Relaxed point defects in BaGeN2 (Cmce)

Each is one defect in a periodic cell, named by the atoms that it adds and removes. Nearby atoms may have rearranged, and its site needn't be the most stable one. Unless it was free, the lattice is the bulk crystal's, which may come from another functional.

One N vacancy (Ba12Ge12N23, charge -3), loosely relaxed in r2SCAN:
47
Lattice="5.8067 0 -7.7011 -2.9034 -5.9334 -7.7011 -2.9034 5.9334 -7.7011" pbc="T T T"
Ge 0.016 -0.65 -20.741
N -0.001 -0.939 -18.771
Ge -0.035 0.934 -18.36
N 1.43 1.434 -17.213
N -1.453 1.527 -17.21
Ge -2.963 0.734 -16.498
N -2.933 -1.157 -16.212
Ba -0.019 -1.774 -16.135
Ba 0.012 2.052 -14.858
Ba 2.871 -3.852 -14.808
N -3.009 1.097 -14.611
N 2.897 1.138 -14.604
Ge -2.959 -0.786 -14.32
Ge 2.918 -0.708 -14.243
N -4.291 -1.825 -13.533
N -1.441 -1.52 -13.502
N 1.446 -1.511 -13.453
N 1.373 4.215 -13.543
Ge -0.013 -0.679 -12.679
N -0.031 1.177 -12.258
Ba 2.899 2.164 -12.134
Ba 0.004 -3.858 -11.994
Ba -2.91 1.766 -12.005
Ba -0.035 3.874 -11.09
Ba -2.95 -2.117 -10.968
Ba 3.01 -1.889 -10.965
N -2.729 4.083 -11.047
N 0.033 -1.192 -10.832
Ge 0.03 0.655 -10.4
N -1.398 -4.186 -9.629
N 1.435 1.567 -9.617
N 4.245 1.971 -9.578
N -1.398 1.388 -9.5
Ge -2.913 0.632 -8.758
Ge 2.956 0.877 -8.792
N 2.977 -1.013 -8.522
N -2.898 -1.217 -8.403
Ba -2.858 3.851 -8.434
Ba -0.027 -2.028 -8.246
Ba 0.026 1.904 -6.997
N 2.974 1.233 -6.89
Ge 2.964 -0.661 -6.644
N 1.418 -1.39 -5.978
N -1.452 -1.555 -5.779
Ge 0.033 -0.837 -4.856
N -0.088 0.986 -4.331
Ge -0.084 0.689 -2.345

One N vacancy (Ba12Ge12N23, charge -1), loosely relaxed in r2SCAN:
47
Lattice="5.8067 0 -7.7011 -2.9034 -5.9334 -7.7011 -2.9034 5.9334 -7.7011" pbc="T T T"
Ge -0.001 -0.65 -20.699
N 0.017 -0.966 -18.722
Ge -0.018 0.924 -18.356
N 1.469 1.511 -17.287
N -1.482 1.51 -17.229
Ge -2.916 0.646 -16.465
Ba -0.011 -1.9 -16.08
N -2.879 -1.222 -16.138
Ba 0.034 1.982 -14.876
Ba 2.871 -3.879 -14.821
N 2.933 1.166 -14.662
N -3.004 1.099 -14.586
Ge -2.945 -0.777 -14.261
Ge 2.911 -0.68 -14.282
N -4.306 -1.795 -13.512
N -1.432 -1.518 -13.466
N 1.442 -1.49 -13.492
N 1.389 4.163 -13.507
Ge -0.002 -0.669 -12.666
N -0.017 1.186 -12.26
Ba 2.901 2.118 -12.169
Ba -2.858 2.055 -12.063
Ba -0.023 -3.868 -12.038
Ba -2.963 -2.009 -11.018
Ba 2.899 -1.907 -10.959
Ba 0.052 3.925 -11.03
N 0.021 -1.19 -10.81
Ge 0.023 0.671 -10.412
N -1.473 -4.46 -9.573
N -1.428 1.484 -9.607
N 1.471 1.519 -9.608
N 4.344 1.521 -9.591
Ge -2.898 0.662 -8.822
Ge 2.902 0.688 -8.764
N -2.89 -1.198 -8.435
N 2.861 -1.18 -8.427
Ba -2.882 3.855 -8.279
Ba 0.002 -2.08 -8.243
Ba 0.026 1.997 -7.119
N 2.957 1.134 -6.896
Ge 2.932 -0.755 -6.561
N -1.451 -1.497 -5.754
N 1.433 -1.495 -5.746
Ge -0.005 -0.657 -4.951
N -0.001 1.201 -4.541
N -0.008 -1.179 -3.107
Ge -0.016 0.675 -2.694

One N vacancy (Ba12Ge12N23, charge +2, atomic moments summing to 0.6 μB), loosely relaxed in r2SCAN:
47
Lattice="5.8067 0 -7.7011 -2.9034 -5.9334 -7.7011 -2.9034 5.9334 -7.7011" pbc="T T T"
Ge -0.002 -0.65 -20.377
N 0.012 1.205 -19.969
N -0.001 -1.206 -18.538
Ge -0.008 0.642 -18.129
N 1.452 1.417 -17.29
N -1.452 1.489 -17.33
Ge -2.896 0.643 -16.526
N -2.893 -1.206 -16.12
Ba -0.024 -2.025 -15.98
Ba 2.878 -3.956 -14.877
Ba -0.016 2.034 -14.853
N -2.921 1.206 -14.685
N 2.888 1.219 -14.688
Ge -2.902 -0.65 -14.278
Ge 2.857 -0.595 -14.285
N -4.356 -1.488 -13.478
N -1.41 -1.463 -13.493
N 1.409 4.466 -13.459
N 1.531 -1.511 -13.429
Ge 0.02 -0.652 -12.652
N 0.016 1.197 -12.277
Ba 0.014 -3.898 -12.101
Ba -2.878 1.977 -12.08
Ba 2.891 2.077 -12.082
Ba -2.89 -2.034 -11.023
Ba 0.02 3.905 -10.978
Ba 2.877 -2.098 -10.912
N 0.047 -1.187 -10.821
Ge 0.028 0.676 -10.428
N -1.456 -4.517 -9.658
N -1.442 1.494 -9.653
N 1.451 1.529 -9.625
N 4.345 1.498 -9.615
Ge -2.856 0.663 -8.836
Ge 2.88 0.679 -8.83
N -2.766 -1.213 -8.359
N 2.88 -1.184 -8.438
Ba 0.021 -2.1 -8.344
Ba -2.912 3.903 -8.228
Ba 0.018 2.074 -7.18
N 2.891 1.198 -6.98
Ge 2.887 -0.651 -6.607
N 1.367 -1.508 -5.841
Ge 0.047 -0.592 -4.976
N 0.013 1.224 -4.57
N -0.119 -1.212 -3.199
Ge -0.045 0.663 -2.721

One N vacancy (Ba12Ge12N23, charge -4, atomic moments summing to 0.4 μB), loosely relaxed in r2SCAN:
47
Lattice="5.8067 0 -7.7011 -2.9034 -5.9334 -7.7011 -2.9034 5.9334 -7.7011" pbc="T T T"
Ge -0.002 -0.675 -20.74
N 0.078 -0.98 -18.762
Ge -0.065 0.901 -18.372
N 1.421 1.429 -17.228
N -1.426 1.57 -17.168
Ge -2.956 0.757 -16.52
N -2.916 -1.136 -16.221
Ba -0.02 -1.806 -16.135
Ba 0.02 2.073 -14.857
Ba 2.869 -3.851 -14.792
N -3.027 1.11 -14.617
N 2.9 1.128 -14.602
Ge -2.964 -0.769 -14.332
Ge 2.908 -0.714 -14.242
N 1.418 4.13 -13.605
N -4.277 -1.836 -13.547
N -1.447 -1.496 -13.511
N 1.448 -1.513 -13.433
Ge -0.015 -0.679 -12.665
N -0.043 1.186 -12.269
Ba 2.894 2.151 -12.145
Ba -0.033 -3.86 -11.994
Ba -2.915 1.732 -11.995
Ba -0.013 3.941 -11.134
N -2.764 4.043 -11.068
Ba -2.949 -2.115 -10.97
Ba 3.008 -1.902 -10.936
N 0.026 -1.158 -10.813
Ge 0.03 0.696 -10.406
N -1.41 -4.134 -9.592
N 1.449 1.586 -9.631
N 4.257 1.945 -9.582
N -1.403 1.389 -9.478
Ge -2.929 0.629 -8.758
Ge 2.953 0.866 -8.789
N 3.001 -1.007 -8.479
N -2.926 -1.22 -8.403
Ba -2.842 3.845 -8.432
Ba -0.043 -2.015 -8.246
Ba 0.035 1.898 -7.001
N 2.952 1.258 -6.912
Ge 2.985 -0.641 -6.566
N 1.4 -1.412 -6.011
N -1.465 -1.561 -5.782
Ge 0.032 -0.855 -4.864
N -0.092 0.972 -4.338
Ge -0.062 0.703 -2.344

One Ba vacancy (Ba11Ge12N24, charge -2), loosely relaxed in r2SCAN:
47
Lattice="5.8067 0 -7.7011 -2.9034 -5.9334 -7.7011 -2.9034 5.9334 -7.7011" pbc="T T T"
Ge 0.017 -0.592 -20.376
N 0.024 1.22 -19.915
N 0.052 -1.206 -18.515
Ge 0.019 0.647 -18.096
N -1.45 1.46 -17.332
N 1.435 1.535 -17.287
Ge -2.908 0.646 -16.536
N -2.99 -1.21 -16.142
Ba 0.312 -2.215 -15.902
Ba -0.05 2.056 -14.878
N -2.744 1.153 -14.689
N 2.923 1.222 -14.655
Ge -2.873 -0.681 -14.302
Ge 2.911 -0.659 -14.272
N -1.42 -1.548 -13.532
N -4.325 -1.448 -13.434
N 1.463 -1.4 -13.411
N 1.437 4.508 -13.427
Ge -0.042 -0.649 -12.677
N -0.096 1.199 -12.276
Ba 0.132 -3.915 -12.182
Ba -3.03 2.066 -12.186
Ba 2.887 2.065 -12.102
Ba -2.87 -2.078 -11.039
Ba 2.887 -2.033 -11.003
Ba -0.018 3.874 -10.986
N -0.071 -1.197 -10.82
Ge -0.049 0.656 -10.428
N -1.37 -4.437 -9.746
N 1.44 1.437 -9.675
N 4.282 1.445 -9.735
N -1.469 1.542 -9.637
Ge 2.887 0.623 -8.842
Ge -2.907 0.731 -8.802
N 2.944 -1.229 -8.428
N -2.902 -1.122 -8.441
Ba -0.287 -2.207 -8.187
Ba -2.915 3.983 -8.21
Ba 0.043 2.058 -7.174
N 2.74 1.152 -7.008
Ge 2.872 -0.678 -6.589
N 1.43 -1.523 -5.785
N -1.453 -1.417 -5.722
Ge 0.022 -0.629 -4.961
N 0.021 1.221 -4.572
N 0.042 -1.173 -3.116
Ge 0.017 0.688 -2.706

One Ge vacancy (Ba12Ge11N24, charge -4), loosely relaxed in r2SCAN:
47
Lattice="5.8067 0 -7.7011 -2.9034 -5.9334 -7.7011 -2.9034 5.9334 -7.7011" pbc="T T T"
Ge 0.001 -0.602 -20.19
N -0.034 1.223 -20.211
N 0.029 -1.589 -18.632
N -1.611 1.879 -17.179
N 1.6 1.858 -17.119
Ge -2.879 0.795 -16.512
N -2.874 -1.116 -16.159
Ba 0 -1.86 -16.146
Ba -0.025 2 -14.963
Ba 2.894 -3.875 -14.888
N -2.968 1.202 -14.622
N 3.098 1.163 -14.605
Ge 2.944 -0.683 -14.29
Ge -2.946 -0.646 -14.286
N -4.359 -1.476 -13.462
N -1.469 -1.477 -13.496
N 1.446 -1.484 -13.549
N 1.441 4.491 -13.444
Ge 0.007 -0.688 -12.717
N 0.002 1.17 -12.306
Ba 2.889 1.978 -12.097
Ba 0.107 -3.952 -12.048
Ba -3.009 1.959 -12.034
Ba -2.97 -2.065 -11.03
Ba 0.052 3.876 -11.022
Ba 2.915 -2.517 -10.852
N -0.002 -1.219 -10.875
Ge 0.018 0.631 -10.469
N -1.511 -4.489 -9.664
N 4.34 1.426 -9.636
N -1.375 1.467 -9.633
N 1.441 1.458 -9.625
Ge 2.884 0.644 -8.825
Ge -2.904 0.795 -8.79
N -2.92 -1.12 -8.463
N 2.895 -1.195 -8.411
Ba 0 -1.984 -8.296
Ba -2.927 3.971 -8.21
Ba 0.031 2.098 -7.159
N 2.847 1.202 -6.992
Ge 2.911 -0.659 -6.562
N -1.453 -1.593 -5.791
N 1.441 -1.496 -5.792
Ge -0.031 -0.722 -4.991
N -0.034 1.142 -4.609
N 0.012 -1.238 -3.148
Ge -0.026 0.612 -2.76

One Ge vacancy (Ba12Ge11N24, charge -3, atomic moments summing to 0.7 μB), loosely relaxed in r2SCAN:
47
Lattice="5.8067 0 -7.7011 -2.9034 -5.9334 -7.7011 -2.9034 5.9334 -7.7011" pbc="T T T"
Ge 0.011 -0.742 -20.248
N -0.017 1.129 -20.119
N 0.032 -1.594 -18.641
N -1.601 1.84 -17.244
N 1.589 1.815 -17.178
Ge -2.887 0.799 -16.531
N -2.871 -1.103 -16.174
Ba -0.009 -1.844 -16.135
Ba -0.018 2.002 -14.988
Ba 2.867 -3.891 -14.876
N -2.988 1.227 -14.633
N 3.058 1.159 -14.624
Ge 2.939 -0.69 -14.292
Ge -2.935 -0.627 -14.309
N -4.344 -1.493 -13.508
N -1.468 -1.453 -13.504
N 1.449 -1.5 -13.534
N 1.445 4.46 -13.486
Ge 0.014 -0.679 -12.711
N 0.004 1.176 -12.3
Ba 2.89 1.927 -12.085
Ba 0.025 -3.902 -12.035
Ba -2.937 2.001 -12.025
Ba -2.982 -2.045 -11.023
Ba 0.076 3.881 -11.02
N -0.004 -1.215 -10.869
Ba 2.913 -2.43 -10.842
Ge 0.025 0.634 -10.457
N -1.537 -4.446 -9.621
N -1.376 1.461 -9.624
N 1.444 1.472 -9.616
N 4.348 1.455 -9.607
Ge 2.887 0.669 -8.809
Ge -2.912 0.768 -8.809
N -2.921 -1.151 -8.458
N 2.887 -1.177 -8.418
Ba 0.001 -1.976 -8.274
Ba -2.923 3.957 -8.24
Ba 0.035 2.086 -7.16
N 2.883 1.205 -6.966
Ge 2.907 -0.661 -6.567
N -1.461 -1.584 -5.77
N 1.448 -1.485 -5.775
Ge -0.031 -0.711 -4.982
N -0.03 1.154 -4.594
N 0.02 -1.216 -3.135
Ge -0.029 0.633 -2.743

One interstitial N atom (Ba12Ge12N25, charge +1, atomic moments summing to 1.3 μB), loosely relaxed in r2SCAN:
49
Lattice="5.8067 0 -7.7011 -2.9034 -5.9334 -7.7011 -2.9034 5.9334 -7.7011" pbc="T T T"
Ge -0.008 -0.692 -20.378
N 0.016 1.159 -20.004
N 0.021 -1.223 -18.536
Ge 0.027 0.635 -18.152
N 1.457 1.484 -17.352
N -1.415 1.468 -17.337
Ge -2.909 0.689 -16.611
N -2.927 -1.173 -16.149
Ba -0.004 -2.109 -16.017
Ba 2.875 -3.898 -14.901
Ba 0.011 2.011 -14.892
N -3.014 1.272 -14.76
N 2.897 1.161 -14.703
Ge -3.133 -0.539 -14.404
Ge 2.934 -0.69 -14.33
N 1.448 -1.51 -13.55
N -1.444 -2.307 -13.5
N -4.324 -1.509 -13.451
N -1.436 -1.032 -13.513
N 1.475 4.394 -13.491
Ge 0.252 -0.539 -12.606
N 0.118 1.271 -12.248
Ba 0.082 -4.048 -12.12
Ba -2.894 2.013 -12.116
Ba 2.935 2.035 -12.101
Ba -2.881 -2.106 -10.985
Ba 2.941 -2.091 -11.009
Ba -0.004 3.879 -11.041
N 0.044 -1.175 -10.862
Ge 0.015 0.686 -10.399
N -1.451 -4.456 -9.726
N 4.358 1.439 -9.653
N -1.479 1.467 -9.676
N 1.457 1.47 -9.574
Ge -2.918 0.635 -8.855
Ge 2.923 0.609 -8.829
N 2.911 -1.256 -8.456
N -2.896 -1.222 -8.471
Ba 0.023 -2.05 -8.268
Ba -2.932 3.841 -8.295
Ba -0.067 1.884 -7.188
N 2.96 1.118 -6.99
Ge 2.922 -0.727 -6.604
N -1.449 -1.538 -5.816
N 1.463 -1.541 -5.798
Ge 0.002 -0.725 -4.998
N -0.053 1.12 -4.61
N 0.019 -1.253 -3.147
Ge -0.011 0.611 -2.77

One interstitial N atom (Ba12Ge12N25, charge +3), loosely relaxed in r2SCAN:
49
Lattice="5.8067 0 -7.7011 -2.9034 -5.9334 -7.7011 -2.9034 5.9334 -7.7011" pbc="T T T"
Ge 0.028 -0.734 -20.354
N -0.138 1.109 -19.999
N -0.013 -1.263 -18.523
Ge -0.044 0.599 -18.144
N 1.442 1.422 -17.412
N -1.452 1.477 -17.331
Ge -2.916 0.688 -16.526
N -2.912 -1.161 -16.138
Ba 0.011 -2.129 -15.928
Ba 0.037 1.811 -14.93
Ba 3.015 -3.895 -14.805
N -2.893 1.242 -14.689
N 2.846 1.158 -14.705
Ge 2.894 -0.688 -14.32
Ge -2.878 -0.612 -14.292
N -4.369 -1.442 -13.558
N -1.438 -1.447 -13.493
N 1.492 -1.488 -13.424
N 1.526 4.141 -13.427
Ge 0.008 -0.651 -12.665
N -0.052 1.206 -12.249
Ba -2.903 1.99 -12.077
Ba 2.756 1.998 -12.111
Ba 0.028 -3.78 -11.923
Ba 2.915 -2.15 -11.081
Ba -2.956 -2.014 -11.044
Ba 0.028 3.896 -10.908
N 0.037 -1.192 -10.818
Ge -0.065 0.651 -10.417
N -1.442 -4.394 -9.659
N -1.498 1.499 -9.634
N 1.393 1.426 -9.522
N 4.406 1.279 -9.308
Ge 2.828 0.508 -8.957
Ge -2.935 0.617 -8.854
N 2.874 -1.319 -8.431
N -2.915 -1.234 -8.447
Ba -2.865 3.868 -8.4
Ba -0.038 -2.045 -8.326
Ba -0.346 2.223 -7.133
N 2.948 1.015 -6.869
Ge 3.275 -0.9 -6.69
N 1.73 0.823 -6.324
N -1.38 -1.506 -5.859
N 1.521 -0.378 -5.888
Ge -0.244 -0.469 -4.916
N -0.368 1.316 -4.435
N 0.129 -1.16 -3.222
Ge -0.003 0.698 -2.666

One interstitial N atom (Ba12Ge12N25, charge -1), loosely relaxed in r2SCAN:
49
Lattice="5.8067 0 -7.7011 -2.9034 -5.9334 -7.7011 -2.9034 5.9334 -7.7011" pbc="T T T"
Ge -0.065 -0.681 -20.384
N -0.07 1.184 -19.996
N -0.03 -1.192 -18.539
Ge -0.022 0.661 -18.147
N 1.432 1.487 -17.351
N -1.439 1.476 -17.278
Ge -2.938 0.66 -16.549
N -2.951 -1.188 -16.133
Ba -0.04 -1.904 -15.927
N 0.137 -4.287 -14.871
Ba 2.91 -3.86 -14.89
Ba -0.018 1.967 -14.84
N -2.953 1.197 -14.707
N 2.856 1.202 -14.69
Ge -2.954 -0.648 -14.292
Ge 2.891 -0.646 -14.275
N -4.389 -1.467 -13.465
N -1.491 -1.426 -13.467
N 1.43 4.343 -13.479
N 1.456 -1.414 -13.406
Ge -0.036 -0.636 -12.644
N -0.061 1.205 -12.253
Ba 0.106 -3.807 -12.088
Ba -2.907 1.981 -12.128
Ba 2.869 2.031 -12.09
Ba -2.941 -2.095 -11.006
Ba 2.936 -1.994 -10.973
Ba -0.022 3.848 -10.964
N -0.054 -1.192 -10.806
Ge -0.024 0.658 -10.405
N -1.459 -4.462 -9.696
N 1.45 1.447 -9.659
N 4.375 1.495 -9.685
N -1.471 1.491 -9.609
Ge -2.927 0.667 -8.831
Ge 2.941 0.739 -8.808
N -2.93 -1.187 -8.429
N 2.905 -1.12 -8.372
Ba -0.017 -2.05 -8.235
Ba -2.916 3.888 -8.221
Ba 0.018 2.069 -7.125
Ge 2.753 -0.898 -6.476
N 2.158 0.813 -6.341
N -1.479 -1.524 -5.814
N 1.362 -1.859 -5.704
Ge -0.002 -0.758 -4.994
N -0.161 1.094 -4.594
N 0.004 -1.249 -3.121
Ge -0.018 0.62 -2.773

One interstitial N atom (Ba12Ge12N25, charge -3), loosely relaxed in r2SCAN:
49
Lattice="5.8067 0 -7.7011 -2.9034 -5.9334 -7.7011 -2.9034 5.9334 -7.7011" pbc="T T T"
Ge 0.095 -0.616 -20.348
N -0.024 1.229 -19.945
N 0.057 -1.155 -18.495
Ge -0.034 0.692 -18.074
N -1.506 1.526 -17.315
N 1.418 1.489 -17.266
Ge -2.976 0.68 -16.509
N -2.713 -1.161 -16.074
Ba 0.02 -2.19 -15.955
Ba 2.923 -3.891 -14.933
N 2.977 1.172 -14.754
N -3.263 1.277 -14.795
Ba 0.085 1.915 -14.617
Ge 2.916 -0.675 -14.347
Ge -2.693 -0.624 -14.202
N 1.452 -1.492 -13.576
N -1.387 -2.324 -13.535
N -4.235 -1.402 -13.43
N 1.595 4.373 -13.424
N -1.368 0.286 -13.238
Ge -0.204 -1.063 -12.808
Ba -0.062 -4.16 -12.162
Ba -2.981 2.008 -12.165
Ba 3.079 2.148 -12.229
N 0.66 1.685 -11.903
Ba 2.834 -2.053 -11.076
Ba -2.808 -2.048 -11.07
Ba 0.032 3.97 -11.016
N -0.001 -1.225 -10.936
Ge 0.094 0.659 -10.528
N -1.528 -4.551 -9.757
N -1.5 1.424 -9.847
N 4.215 1.373 -9.778
N 1.206 0.878 -9.061
Ge -2.876 0.638 -8.913
Ge 2.945 0.465 -8.775
N -2.887 -1.217 -8.488
N 3.116 -1.399 -8.404
Ba 0.134 -2.007 -8.315
Ba -2.873 3.834 -8.282
Ba -0.058 2.028 -7.119
N 3.213 1.012 -6.976
Ge 3.059 -0.807 -6.576
N -1.442 -1.539 -5.864
N 1.526 -1.534 -5.792
Ge 0.014 -0.763 -5.032
N -0.028 1.06 -4.641
N -0.051 -1.296 -3.172
Ge -0.081 0.567 -2.809

One interstitial N atom (Ba12Ge12N25, charge +2, atomic moments summing to 0.7 μB), loosely relaxed in r2SCAN:
49
Lattice="5.8067 0 -7.7011 -2.9034 -5.9334 -7.7011 -2.9034 5.9334 -7.7011" pbc="T T T"
Ge -0.013 -0.676 -20.365
N 0.024 1.171 -19.994
N 0.025 -1.208 -18.532
Ge 0.036 0.649 -18.142
N 1.455 1.512 -17.351
N -1.405 1.479 -17.328
Ge -2.884 0.685 -16.612
Ba -0.009 -2.129 -16.085
N -2.907 -1.185 -16.147
Ba 2.88 -3.891 -14.875
Ba 0.017 2.039 -14.897
N -2.987 1.245 -14.746
N 2.892 1.173 -14.712
Ge -3.198 -0.551 -14.428
Ge 2.942 -0.675 -14.341
N 1.433 -1.506 -13.598
N -1.443 -2.434 -13.493
N -1.439 -1.228 -13.511
N 1.476 4.428 -13.498
N -4.315 -1.513 -13.41
Ge 0.31 -0.548 -12.581
N 0.081 1.247 -12.263
Ba 0.11 -4.085 -12.089
Ba -2.915 2.035 -12.118
Ba 2.935 2.05 -12.115
Ba 2.954 -2.091 -10.993
Ba 0.009 3.869 -11.044
Ba -2.894 -2.119 -10.93
N 0.024 -1.185 -10.863
Ge -0.007 0.684 -10.398
N -1.447 -4.466 -9.691
N -1.489 1.478 -9.685
N 1.457 1.463 -9.614
N 4.363 1.465 -9.649
Ge -2.928 0.65 -8.866
Ge 2.921 0.623 -8.846
N -2.895 -1.207 -8.474
N 2.918 -1.23 -8.453
Ba 0.029 -2.058 -8.256
Ba -2.956 3.848 -8.319
Ba -0.088 1.856 -7.22
N 2.949 1.156 -7.005
Ge 2.918 -0.693 -6.605
N -1.454 -1.508 -5.802
N 1.466 -1.513 -5.799
Ge 0.009 -0.697 -4.999
N -0.042 1.15 -4.596
N 0.022 -1.233 -3.152
Ge -0.006 0.62 -2.754

One interstitial N atom (Ba12Ge12N25, charge -2, atomic moments summing to 0.7 μB), loosely relaxed in r2SCAN:
49
Lattice="5.8067 0 -7.7011 -2.9034 -5.9334 -7.7011 -2.9034 5.9334 -7.7011" pbc="T T T"
Ge 0.082 -0.658 -20.373
N -0.025 1.188 -19.951
N 0.041 -1.209 -18.526
Ge -0.01 0.64 -18.095
N 1.461 1.443 -17.314
N -1.455 1.465 -17.282
Ge -2.941 0.634 -16.489
N -2.72 -1.201 -16.052
Ba 0.018 -2.149 -15.962
Ba 2.897 -3.933 -14.894
N -3.242 1.226 -14.767
Ba 0.071 1.962 -14.763
N 2.948 1.152 -14.702
Ge 2.907 -0.704 -14.306
Ge -2.671 -0.674 -14.169
N -1.438 -2.244 -13.51
N 1.468 -1.552 -13.514
N 1.551 4.412 -13.491
N -4.239 -1.447 -13.431
N -1.267 0.321 -13.226
Ge -0.167 -1.056 -12.778
Ba -0.022 -4.122 -12.15
Ba -2.93 1.997 -12.153
N 0.347 1.621 -12.083
Ba 2.955 2.056 -12.113
Ba -2.853 -2.093 -11.048
Ba 2.872 -2.102 -11.042
Ba 0.017 3.982 -10.991
N 0.038 -1.204 -10.89
Ge 0.054 0.664 -10.525
N -1.429 -4.558 -9.785
N -1.442 1.419 -9.7
N 4.362 1.412 -9.665
N 1.458 1.36 -9.521
Ge -2.87 0.615 -8.86
Ge 2.947 0.555 -8.832
N 2.984 -1.307 -8.454
N -2.879 -1.238 -8.452
Ba 0.049 -2.097 -8.288
Ba -2.831 3.843 -8.234
Ba 0.058 1.946 -7.149
N 3.021 1.069 -7.001
Ge 2.983 -0.764 -6.609
N -1.45 -1.562 -5.824
N 1.486 -1.517 -5.807
Ge -0.007 -0.753 -5.007
N -0.082 1.077 -4.617
N -0.002 -1.288 -3.146
Ge -0.019 0.574 -2.781

One interstitial Ba atom (Ba13Ge12N24, charge +2), loosely relaxed in r2SCAN:
49
Lattice="5.8067 0 -7.7011 -2.9034 -5.9334 -7.7011 -2.9034 5.9334 -7.7011" pbc="T T T"
Ge -0.004 -0.481 -20.291
N -0.204 1.347 -19.9
N -0.192 -1.134 -18.506
Ge -0.089 0.718 -18.078
N -1.507 1.535 -17.283
N 1.435 1.472 -17.326
Ge -2.99 0.704 -16.571
N -3.161 -1.083 -16.006
Ba -0.02 -2.055 -15.946
Ba 2.905 -3.912 -14.845
N -2.853 1.41 -14.76
Ba -0.043 2.043 -14.848
N 2.849 1.164 -14.627
Ge 2.944 -0.685 -14.259
Ge -2.771 -0.351 -14.243
N -1.367 -1.393 -13.67
N 1.793 4.473 -13.717
N 1.503 -1.484 -13.437
N -4.023 -0.722 -12.934
Ge 0.015 -0.648 -12.72
N -0.073 1.217 -12.301
Ba -0.058 -3.864 -12.185
Ba -3.012 2.001 -12.113
Ba 2.655 2.039 -11.955
Ba 2.79 -2.037 -11.099
Ba -2.873 -1.958 -10.875
N -0.052 -1.19 -10.88
Ba -0.083 3.928 -10.878
Ge -0.076 0.66 -10.498
N -1.467 -4.36 -9.729
N 1.487 1.385 -9.723
N 4.367 1.563 -9.744
N -1.424 1.507 -9.529
Ge 3.025 0.65 -8.918
Ge -2.929 0.666 -8.783
Ba -3.254 3.861 -8.635
N 2.833 -1.183 -8.456
Ba -0.046 -2.275 -8.41
N -2.88 -1.185 -8.401
Ba 0.419 0.674 -7.462
N 3.061 1.174 -7.064
Ge 3.11 -0.678 -6.605
Ba -1.098 3.021 -6.495
N -1.339 -1.521 -5.871
N 1.64 -1.382 -5.701
Ge 0.049 -0.712 -4.966
N -0.024 1.201 -4.735
N 0.022 -1.104 -3.162
Ge 0.005 0.767 -2.849

One interstitial Ba atom (Ba13Ge12N24, charge +1, atomic moments summing to 0.5 μB), loosely relaxed in r2SCAN:
49
Lattice="5.8067 0 -7.7011 -2.9034 -5.9334 -7.7011 -2.9034 5.9334 -7.7011" pbc="T T T"
Ge -0.016 -0.51 -20.295
N -0.234 1.329 -19.91
N -0.167 -1.137 -18.493
Ge -0.084 0.718 -18.088
N -1.505 1.547 -17.305
N 1.436 1.487 -17.334
Ge -2.982 0.722 -16.581
N -3.158 -1.048 -16.018
Ba -0.167 -2.104 -15.924
Ba -0.049 2.065 -14.865
Ba 2.882 -3.897 -14.834
N -2.838 1.446 -14.77
N 2.849 1.176 -14.649
Ge 2.934 -0.675 -14.269
Ge -2.794 -0.31 -14.246
N 1.741 4.443 -13.67
N -1.397 -1.333 -13.631
N 1.487 -1.481 -13.459
N -4.032 -0.675 -12.941
Ge 0.02 -0.621 -12.728
N -0.041 1.241 -12.312
Ba -0.092 -3.844 -12.208
Ba -3.007 2.011 -12.1
Ba 2.704 1.974 -12.016
Ba 2.789 -2.045 -11.09
Ba -2.94 -1.96 -10.86
N -0.051 -1.179 -10.894
Ba -0.044 3.922 -10.904
Ge -0.057 0.672 -10.511
N -1.471 -4.357 -9.73
N 1.508 1.386 -9.744
N 4.381 1.549 -9.728
N -1.436 1.51 -9.581
Ge 3.028 0.638 -8.918
Ge -2.925 0.676 -8.796
N 2.846 -1.196 -8.453
Ba -3.165 3.86 -8.544
Ba -0.087 -2.284 -8.443
N -2.854 -1.178 -8.409
Ba 0.41 0.642 -7.489
N 3.086 1.16 -7.062
Ge 3.095 -0.681 -6.597
Ba -0.925 2.997 -6.445
N -1.372 -1.518 -5.837
N 1.627 -1.393 -5.69
Ge 0.04 -0.725 -4.951
N -0.004 1.171 -4.695
N 0.015 -1.143 -3.139
Ge 0.01 0.735 -2.826

One interstitial Ge atom (Ba12Ge13N24, charge +4), loosely relaxed in r2SCAN:
49
Lattice="5.8067 0 -7.7011 -2.9034 -5.9334 -7.7011 -2.9034 5.9334 -7.7011" pbc="T T T"
Ge 0.039 -0.6 -20.38
N 0.085 1.248 -19.945
N 0.076 -1.16 -18.565
Ge 0.122 0.672 -18.116
N 1.459 1.666 -17.365
N -1.35 1.269 -17.128
Ge -2.894 0.539 -16.408
Ba 0.016 -1.949 -16.091
N -2.984 -1.332 -16.131
Ba -0.026 2.066 -14.851
Ba 2.833 -3.853 -14.785
N 2.81 1.252 -14.771
N -2.846 0.986 -14.578
Ge -2.992 -0.857 -14.279
Ge 2.87 -0.596 -14.338
N 1.511 -1.613 -13.575
Ge -1.439 -3.636 -13.498
N -1.446 -1.807 -13.49
N -4.414 -1.617 -13.454
N 1.43 4.68 -13.506
Ge 0.105 -0.852 -12.725
N -0.052 0.993 -12.429
Ba -2.863 2.054 -12.17
Ba 2.97 2.095 -12.229
Ba 0.468 -3.919 -11.509
Ba 3.123 -1.908 -11.065
Ba 0.05 3.934 -11.073
Ba -2.931 -1.954 -10.925
N 0.129 -1.319 -10.872
Ge 0.007 0.549 -10.597
N -1.539 1.279 -9.883
N 1.399 1.528 -9.811
N 4.359 1.576 -9.681
N -1.393 -4.415 -9.478
Ge 2.836 0.759 -9.009
Ge -3.013 0.677 -8.902
N -2.946 -1.156 -8.451
N 2.903 -0.975 -8.425
Ba -3.097 4.032 -8.254
Ba -0.037 -2.003 -8.225
Ba -0.471 2.012 -7.778
N 2.606 1.363 -6.878
Ge 2.832 -0.568 -6.583
N 1.455 -1.5 -5.818
N -1.43 -1.236 -5.792
Ge 0.089 -0.573 -5.032
N 0.315 1.357 -4.719
N 0.047 -0.987 -3.19
Ge 0.092 0.759 -2.624
